Mo6RhGa (Pm-3)

Mo6RhGa was derived from V6RhGa (Pm-3; itself a constructed crystal) by replacing V by Mo.

Method
Structure relaxed by r2SCAN in the program VASP. Relaxed separately: the machine-learned potential PET-OMat-S.

Computing times, on virtual CPUs of a shared Intel Xeon server
Method | k-points | One run
r2SCAN (VASP) | 8×8×8 | not given
r2SCAN (GPAW) | 8×8×8 | 3 min on 8 CPUs
r2SCAN+rVV10 (VASP) | 8×8×8 | not given
TM (VASP) | 8×8×8 | not given
PET-OMat-S | n/a | under 1 s on 1 CPU
PBEsol+DMFT (w2dynamics) | 10×10×10 | not given
One run is the wall time to compute the 8-atom cell from scratch, at fixed geometry with those k-points, plus any analysis of its bands, orbitals and charges, which differs between methods. DMFT's k-points and times are for primitive cells, which can have fewer atoms, and one run covers its bands and all the iterations of its loop.

The density of states is a broadened average over interpolated bands, and can be 20% or more from the value at the Fermi level itself.

Properties
Property | Method and value
Formation energy (eV/atom) | r2SCAN gives −0.078, PET-OMat-S gives −0.107
Volume per atom (Å³) | r2SCAN gives 15.20, PET-OMat-S gives 15.35
Bulk modulus (GPa) | PET-OMat-S gives 226
Density of states within 0.4 eV of E_F (states/eV per atom) | r2SCAN gives 0.88

It has no band gap in r2SCAN, and the states at the Fermi level are mainly Mo d. Dynamical mean-field theory (PBEsol+DMFT in w2dynamics; U = 3.2 eV and J = 0.53 eV on Mo d; U = 4.5 eV and J = 0.67 eV on Rh d) describes the paramagnet at 600 K. Such results depend on U and J. The paramagnet is a Fermi liquid. It has a mass enhancement of 1.1 and no large unscreened d moment.

Stability
At 0 K, PET-OMat-S finds no imaginary vibration in a supercell of 64 atoms.

Structure
The crystal is cubic, Pm-3 (No. 200), with a = 4.955 Å. Its sites are Mo 6f (0, 1/2, 0.253); Ga 1b (1/2, 1/2, 1/2); Rh 1a (0, 0, 0).